Relaxed structures: InP/In0.6875Al0.3125As on In0.375Ga0.625As(001)

Each layer is strained to the substrate's lattice, and an alloy is one quasirandom cell.

Bulk In0.6875Al0.3125As, strained in its (001) plane (5 Al, 16 As and 11 In atoms), relaxed in r2SCAN+rVV10:
32
Lattice="8.2222 0 0 0 8.2222 0 0 0 12.1909" pbc="T T T"
In 4.126 4.132 0.675
In 8.208 4.134 0.677
Al 4.126 8.202 0.683
In 8.209 8.199 0.681
As 2.057 4.11 2.236
As 2.165 8.221 2.163
As 6.056 8.211 2.187
As 6.167 4.118 2.261
In 2.094 2.045 3.81
In 6.129 2.044 3.815
In 2.096 6.175 3.805
In 6.13 6.176 3.81
As 8.216 6.179 5.336
As 0.001 2.045 5.361
As 4.111 2.154 5.478
As 4.123 6.067 5.453
Al 4.129 4.126 6.943
In 8.2 4.126 6.943
In 4.133 8.209 6.934
In 8.197 8.209 6.939
As 2.163 4.212 8.407
As 6.054 4.111 8.497
As 2.055 8.123 8.475
As 6.163 0.003 8.566
In 2.091 2.064 9.905
Al 6.13 2.06 9.908
Al 2.089 6.161 9.903
Al 6.135 6.165 9.906
As 0.003 6.155 11.221
As 8.123 2.066 11.311
As 4.111 6.264 11.335
As 4.212 1.958 11.427

A superlattice of the two layers (6 Al, 24 As, 42 In and 24 P atoms), relaxed in r2SCAN:
96
Lattice="8.2222 0 0 0 8.2222 0 0 0 36.1788" pbc="T T T"
In 0.005 4.104 0.732
In 0.006 0.004 0.788
In 4.107 0.005 0.796
In 4.107 4.104 0.778
P 6.179 4.108 2.242
P 2.054 0.003 2.278
P 6.17 0.001 2.268
P 2.044 4.106 2.252
In 6.171 2.06 3.746
In 2.053 6.16 3.747
In 6.171 6.16 3.742
In 2.053 2.061 3.755
P 4.114 2.057 5.231
P 8.22 2.056 5.237
P 4.113 6.164 5.227
P 8.221 6.165 5.233
In -0.001 4.111 6.717
In 4.112 4.112 6.716
In -0.001 8.221 6.719
In 4.112 8.221 6.717
P 2.055 -0.001 8.205
P 6.168 -0.001 8.207
P 2.055 4.111 8.198
P 6.167 4.111 8.199
In 2.052 2.06 9.687
In 6.171 2.06 9.688
In 2.052 6.161 9.687
In 6.171 6.161 9.688
P 0 2.07 11.181
P 4.111 2.063 11.165
P 0 6.152 11.18
P 4.112 6.159 11.164
In -0.001 -0.001 12.64
In 4.112 -0.001 12.632
In -0.001 4.112 12.697
In 4.112 4.112 12.659
P 2.059 8.22 14.111
P 6.163 8.221 14.115
P 2.076 4.113 14.17
P 6.147 4.112 14.174
In 2.076 2.028 15.62
In 6.147 2.028 15.628
In 2.075 6.194 15.627
In 6.147 6.194 15.631
P 0.004 2.038 17.072
P 0.002 6.184 17.081
P 4.107 1.946 17.153
P 4.109 6.276 17.161
Al 4.107 0.004 18.53
In 0.007 4.107 18.523
In 4.106 4.107 18.52
In 0.005 0.004 18.588
As 2.181 0.005 20.048
As 6.042 0.015 20.029
As 2.058 4.109 20.101
As 6.166 4.096 20.079
In 6.127 6.173 21.612
In 6.126 2.05 21.665
In 2.098 2.05 21.672
In 2.099 6.175 21.661
As 8.219 2.047 23.203
As 8.202 6.179 23.159
As 4.115 2.157 23.325
As 4.139 6.064 23.281
Al 4.132 4.131 24.771
In 8.194 4.132 24.77
In 4.136 8.204 24.761
In 8.191 8.205 24.767
As 2.163 4.215 26.219
As 6.051 4.113 26.316
As 2.056 8.122 26.294
As 6.161 0.003 26.392
In 2.095 2.07 27.716
Al 6.128 2.065 27.72
Al 2.091 6.158 27.712
Al 6.132 6.16 27.716
As 0.001 6.14 29.011
As 8.122 2.082 29.108
As 4.111 6.258 29.141
As 4.215 1.965 29.239
In 8.204 8.196 30.628
In 4.13 4.137 30.683
In 8.202 4.139 30.679
Al 4.13 8.198 30.664
As 2.147 8.216 32.103
As 6.074 8.194 32.146
As 2.052 4.112 32.231
As 6.169 4.132 32.277
In 2.073 2.018 33.76
In 6.151 2.017 33.772
In 2.074 6.199 33.768
In 6.152 6.201 33.821
As 0.004 2.026 35.337
As 4.108 2.045 35.372
As 0.017 6.193 35.358
As 4.097 6.175 35.394
